Relaxed structures: Al0.375Ga0.625As/Al0.375Ga0.625As0.6875P0.3125 on AlAs(001)

Each layer is strained to the substrate's lattice, and an alloy is one quasirandom cell.

A superlattice of the two layers (Al18As39Ga30P9), relaxed in r2SCAN:
96
Lattice="8.0115 0 0 0 8.0115 0 0 0 33.5053" pbc="T T T"
Al 0 0.004 0.694
Ga 4.005 0.036 0.652
Ga 0.009 4.004 0.708
Ga 3.993 3.972 0.671
As 2.012 0.01 2.091
As 5.999 0.01 2.089
As 2.011 3.995 2.114
As 5.997 3.996 2.094
Al 2.008 1.998 3.526
Al 6.004 2.003 3.519
Ga 2.015 6.011 3.503
Ga 5.997 6.008 3.496
As 4.008 1.999 4.937
As 8.01 2 4.929
As 4.008 6.014 4.934
As 8.01 6.012 4.914
Al 0 4.009 6.334
Ga 4.006 4.009 6.347
Al -0.001 8.009 6.343
Al 4.007 0.001 6.356
As 2 4.008 7.757
As 6.012 4.008 7.757
As 2.001 8.009 7.759
As 6.012 8.009 7.759
Ga 2.004 2.004 9.178
Ga 6.008 2.004 9.176
Ga 2.004 6.007 9.179
Ga 6.008 6.008 9.177
As 4.008 2.001 10.595
As 8.01 1.999 10.592
As 4.008 6.011 10.591
As 8.01 6.012 10.59
Ga 4.01 4.01 12.002
Ga 8.008 4.008 11.996
Al 0 8.008 12.008
Ga 4.006 8.008 12.014
As 1.999 0.002 13.426
As 6.014 0.002 13.429
As 2.002 4.004 13.403
As 6.011 4.004 13.425
Al 2.005 2.015 14.828
Al 6.008 2.004 14.845
Ga 1.999 5.995 14.827
Ga 6.014 6.006 14.843
As 0.009 2.009 16.247
As 3.998 2.016 16.241
As 3.997 5.998 16.238
As 0.009 6.004 16.263
Ga 3.961 8.008 17.633
Al 0.047 0.007 17.659
Ga 0.004 4 17.687
Ga 4.004 4.011 17.672
P 2.016 0.007 19.008
As 5.998 0.005 19.003
P 2.015 4.001 19.007
P 5.999 3.998 19.005
Al 2.051 2.008 20.344
Ga 2.013 6.004 20.314
Ga 6 5.961 20.349
Al 5.96 2.046 20.378
As 0.008 2.008 21.718
P 3.999 2.011 21.734
As 0.009 6.003 21.734
As 3.999 6.002 21.761
Al 0 0.007 23.13
Al 4.006 0.058 23.117
Al 0.006 3.998 23.133
Ga 3.999 3.951 23.129
As 2.002 0.016 24.538
As 6.011 0.016 24.538
As 1.997 3.988 24.54
As 6.013 3.989 24.541
Ga 2.006 6.001 25.929
Ga 6.005 6.007 25.938
Ga 1.957 2.009 25.978
Ga 6.056 2.003 25.988
P 0.008 2.006 27.35
As 3.999 2.008 27.343
As 0.006 6.001 27.348
As 3.999 6.002 27.341
Al 0.043 0.046 28.705
Ga 0.002 3.955 28.733
Ga 3.961 8.011 28.732
Ga 4.003 4.005 28.759
P 2 0.017 30.076
As 6.011 0.016 30.077
P 2.003 3.99 30.071
P 6.008 3.986 30.071
Al 2.049 2.009 31.422
Ga 1.994 6.003 31.365
Ga 6.016 5.958 31.401
Al 5.959 2.048 31.461
As 0.008 2.009 32.798
P 3.994 2.016 32.804
As 0.008 6.002 32.804
As 3.996 5.999 32.784
